Relaxed structures from a DFT study of one Al atom on free-standing pristine monolayer 1H-WSe2

They can include metastable forms and reference structures, such as a clean host or a free molecule. Learned potentials proposed many of the starting structures, and made any amorphous part.

A slab (AlSe54W27, net moment 1 μB), relaxed in r2SCAN+rVV10:
82
Lattice="14.8463 8.5715 0 -14.8463 8.5715 0 0 0 17" pbc="T T F"
Se -6.583 3.801 5.908
Se -3.285 3.801 5.915
Se 3.323 3.801 5.915
Se -1.634 6.645 5.918
Se 1.672 6.645 5.918
Se -8.237 6.66 5.908
Se -4.934 6.656 5.908
Se 4.972 6.656 5.908
Se 8.275 6.66 5.908
Se -9.885 9.52 5.918
Se -6.581 9.514 5.902
Se -3.28 9.509 5.902
Se 0.019 9.503 5.908
Se 3.318 9.509 5.902
Se 6.619 9.514 5.902
Se 9.923 9.52 5.918
Se -8.226 12.373 5.908
Se -4.927 12.371 5.902
Se -1.629 12.365 5.909
Se 1.667 12.365 5.909
Se 4.965 12.371 5.902
Se -3.27 15.229 5.919
Se 0.019 15.22 5.914
Se 3.307 15.229 5.919
Se -1.621 0.946 5.964
Se 0.019 3.787 5.963
Se -13.187 9.517 5.964
W -3.301 1.922 7.593
W 0.019 1.894 7.636
W -4.937 4.755 7.578
W -1.665 4.753 7.593
W 1.703 4.753 7.593
W 4.975 4.755 7.578
W -9.882 7.61 7.578
W -6.584 7.612 7.569
W -3.285 7.611 7.572
W 0.019 7.603 7.578
W 3.323 7.611 7.572
W 6.622 7.612 7.569
W 9.92 7.61 7.578
W -11.508 10.493 7.593
W -8.223 10.467 7.572
W -4.929 10.465 7.566
W -1.632 10.458 7.569
W 1.67 10.458 7.569
W 4.967 10.465 7.566
W 8.261 10.467 7.572
W -6.573 13.324 7.569
W -3.281 13.316 7.572
W 0.019 13.314 7.579
W 3.319 13.316 7.572
W 6.611 13.324 7.569
W -1.614 16.147 7.593
W 1.652 16.147 7.593
Se -8.229 6.655 9.235
Se -4.939 6.665 9.236
Se -1.642 6.671 9.243
Se 1.68 6.671 9.243
Se 4.977 6.665 9.236
Se 8.267 6.655 9.235
Se -9.858 9.515 9.243
Se -6.575 9.514 9.233
Se -3.283 9.515 9.233
Se 0.019 9.512 9.235
Se 3.321 9.515 9.233
Se 6.613 9.514 9.233
Se 9.897 9.515 9.243
Se -8.215 12.373 9.236
Se -4.93 12.365 9.233
Se -1.634 12.356 9.236
Se 1.672 12.356 9.236
Se 4.968 12.365 9.233
Se 8.254 12.373 9.236
Se -3.288 15.209 9.243
Se 3.325 15.209 9.243
Se -3.31 3.815 9.267
Se 3.348 3.815 9.266
Se 0.019 3.86 9.265
Se -13.123 9.481 9.266
Se 13.161 9.481 9.265
Se 0.019 15.192 9.269
Al 0.017 1.886 11.098

A slab (AlSe54W27, net moment 1 μB), relaxed in r2SCAN+rVV10:
82
Lattice="14.8463 8.5715 0 -14.8463 8.5715 0 0 0 17" pbc="T T F"
Se 0 15.252 5.531
Se -6.596 3.808 5.627
Se -3.297 3.805 5.628
Se -0.001 3.798 5.634
Se 3.296 3.806 5.628
Se 6.594 3.809 5.626
Se -11.527 6.668 5.569
Se -8.237 6.665 5.622
Se -4.941 6.665 5.637
Se -1.647 6.663 5.637
Se 1.645 6.663 5.637
Se 4.939 6.666 5.637
Se 8.235 6.666 5.622
Se 11.526 6.668 5.569
Se -13.196 9.517 5.594
Se -9.894 9.524 5.62
Se -6.593 9.522 5.627
Se -3.292 9.524 5.63
Se -0.001 9.526 5.635
Se 3.289 9.525 5.631
Se 6.591 9.522 5.627
Se 9.892 9.524 5.621
Se 13.194 9.515 5.595
Se -4.948 12.379 5.623
Se -1.628 12.389 5.6
Se 1.626 12.39 5.601
Se 4.945 12.379 5.624
W -0.004 13.424 7.235
W -1.652 16.128 7.217
W 1.652 16.133 7.216
W -0.001 1.866 7.276
W -8.249 4.763 7.288
W -4.946 4.754 7.298
W -1.65 4.752 7.298
W 1.648 4.752 7.298
W 4.944 4.755 7.297
W 8.246 4.763 7.288
W -9.906 7.61 7.276
W -6.597 7.619 7.295
W -3.292 7.622 7.302
W -0.001 7.62 7.302
W 3.29 7.622 7.302
W 6.595 7.62 7.295
W 9.905 7.61 7.276
W -11.554 10.46 7.279
W -8.245 10.474 7.289
W -4.943 10.476 7.292
W -1.645 10.499 7.29
W 1.643 10.499 7.29
W 4.941 10.476 7.292
W 8.243 10.473 7.29
W 11.552 10.46 7.279
W -3.277 13.359 7.265
W 3.274 13.359 7.266
Se -13.211 9.456 8.931
Se -9.903 9.514 8.947
Se 9.901 9.513 8.947
Se 13.209 9.454 8.931
Se -4.927 12.395 8.941
Se -1.621 12.448 8.934
Se 1.616 12.448 8.933
Se 4.925 12.395 8.942
Se -3.267 15.233 8.943
Se 3.266 15.234 8.943
Se -3.294 3.785 8.959
Se -0.001 3.773 8.953
Se 3.293 3.786 8.959
Se -8.259 6.666 8.953
Se -4.947 6.664 8.963
Se -1.647 6.66 8.967
Se 1.645 6.66 8.967
Se 4.944 6.664 8.962
Se 8.257 6.666 8.952
Se -6.596 9.526 8.959
Se -3.29 9.54 8.961
Se -0.001 9.541 8.959
Se 3.287 9.54 8.962
Se 6.593 9.526 8.96
Se -8.245 12.377 8.957
Se 8.243 12.377 8.958
Al 0.008 15.376 9.295
Se 0.005 15.259 11.469

A slab (AlSe54W27, net moment 1 μB), relaxed in r2SCAN+rVV10:
82
Lattice="14.8463 8.5715 0 -14.8463 8.5715 0 0 0 17" pbc="T T F"
Se 3.267 4.019 6.733
Se -8.012 6.528 6.722
Se -0.26 15.112 6.735
Se 1.629 1.098 6.831
Se -3.287 3.794 6.832
Se 6.533 3.781 6.837
Se -0.019 3.851 6.833
Se -11.337 6.547 6.819
Se -4.881 6.632 6.828
Se 8.174 6.632 6.821
Se 11.405 6.621 6.812
Se -1.646 6.679 6.822
Se 1.612 6.747 6.825
Se 4.921 6.719 6.831
Se -6.635 9.489 6.835
Se -3.34 9.504 6.828
Se 6.591 9.507 6.823
Se 9.868 9.478 6.828
Se 13.116 9.518 6.819
Se -0.031 9.559 6.83
Se 3.275 9.562 6.833
Se -5.027 12.345 6.836
Se -1.759 12.327 6.813
Se 5.03 12.334 6.826
Se 8.318 12.302 6.818
Se -9.988 9.452 6.897
Se 1.621 12.431 6.858
W -0.12 1.95 8.5
W 3.225 2.314 8.5
W -8.122 4.701 8.5
W -4.918 4.726 8.5
W 8.172 4.738 8.5
W -1.655 4.787 8.5
W 4.904 4.819 8.5
W 1.638 4.86 8.5
W -9.499 7.316 8.5
W -6.525 7.562 8.5
W -3.278 7.608 8.5
W 6.571 7.623 8.5
W 9.802 7.573 8.5
W 12.978 7.609 8.499
W -0.031 7.663 8.5
W 3.268 7.667 8.5
W -11.779 8.36 8.5
W -8.282 10.446 8.5
W -4.996 10.439 8.5
W 8.249 10.428 8.5
W -1.71 10.462 8.5
W 1.619 10.508 8.5
W 4.963 10.459 8.5
W 11.507 10.455 8.5
W -0.149 13.248 8.499
W 3.384 13.243 8.5
W -3.386 13.301 8.5
Al 0.738 16.285 8.498
Se -9.988 9.452 10.103
Se 1.621 12.431 10.141
Se 1.629 1.098 10.169
Se -3.287 3.793 10.167
Se 6.533 3.781 10.163
Se -0.019 3.851 10.167
Se -11.337 6.547 10.181
Se -4.881 6.632 10.172
Se 8.174 6.632 10.179
Se 11.406 6.622 10.186
Se -1.646 6.679 10.178
Se 1.612 6.747 10.175
Se 4.921 6.719 10.169
Se -6.635 9.489 10.164
Se -3.34 9.504 10.172
Se 6.591 9.507 10.176
Se 9.868 9.478 10.171
Se 13.116 9.518 10.179
Se -0.031 9.559 10.169
Se 3.275 9.562 10.166
Se -5.027 12.345 10.164
Se -1.759 12.328 10.186
Se 5.03 12.333 10.173
Se 8.318 12.302 10.182
Se 3.267 4.019 10.267
Se -8.012 6.528 10.278
Se -0.259 15.112 10.262

A slab (AlSe54W27, net moment 1 μB), relaxed in r2SCAN+rVV10:
82
Lattice="14.8463 8.5715 0 -14.8463 8.5715 0 0 0 17" pbc="T T F"
Se 11.498 6.7 5.796
Se -4.911 12.423 7.543
Se -6.6 3.819 7.587
Se -3.295 3.818 7.609
Se 0.017 3.77 7.649
Se 3.308 3.798 7.615
Se 6.62 3.826 7.586
Se -1.632 6.65 7.602
Se -8.251 6.68 7.584
Se -4.942 6.678 7.572
Se 1.662 6.653 7.596
Se 4.956 6.664 7.587
Se 8.25 6.69 7.558
Se -9.897 9.531 7.607
Se -6.58 9.544 7.568
Se -3.279 9.523 7.579
Se 0.023 9.51 7.601
Se 3.312 9.517 7.597
Se 6.593 9.526 7.6
Se 9.883 9.545 7.569
Se -1.589 12.362 7.604
Se 1.675 12.372 7.63
Se 4.945 12.394 7.611
Se -13.197 9.506 7.685
Se 13.18 9.514 7.748
Se 3.256 15.253 7.655
Se -0.155 15.189 7.835
W 11.989 7.24 7.946
W 8.287 4.803 9.232
W -6.586 7.637 9.238
W -3.296 7.622 9.247
W -8.222 10.485 9.244
W -4.928 10.501 9.233
W -3.263 13.279 9.205
W -3.363 1.957 9.315
W -8.238 4.78 9.257
W -4.952 4.789 9.251
W -1.643 4.758 9.286
W 1.67 4.773 9.283
W 4.966 4.77 9.258
W -9.874 7.625 9.273
W 0.019 7.609 9.265
W 3.312 7.609 9.26
W 6.597 7.609 9.264
W 9.782 7.664 9.265
W -11.521 10.481 9.304
W -1.634 10.455 9.265
W 1.676 10.454 9.277
W 4.954 10.476 9.266
W 8.244 10.489 9.262
W 3.312 13.33 9.304
W 0.075 1.933 9.396
W -13.149 7.647 9.399
W 0.061 13.21 9.37
Al -1.011 16.54 9.846
Se 11.713 6.773 10.594
Se -6.597 3.829 10.921
Se 3.337 3.833 10.947
Se -3.332 3.874 10.948
Se -8.213 6.683 10.922
Se -4.95 6.691 10.913
Se -1.649 6.68 10.926
Se 1.669 6.677 10.939
Se 4.956 6.662 10.931
Se -9.841 9.535 10.938
Se -6.568 9.545 10.903
Se -3.306 9.522 10.911
Se 0.012 9.503 10.937
Se 3.326 9.5 10.935
Se 6.599 9.52 10.923
Se -8.205 12.395 10.897
Se -4.915 12.416 10.908
Se 4.985 12.378 10.938
Se 0.033 3.878 10.988
Se 8.23 6.645 10.972
Se -11.465 6.663 10.987
Se 9.86 9.539 10.961
Se -13.111 9.559 11.047
Se -1.671 12.346 10.955
Se 1.733 12.298 10.997
Se -1.694 1.206 11.171
Se 0.204 15.053 11.204
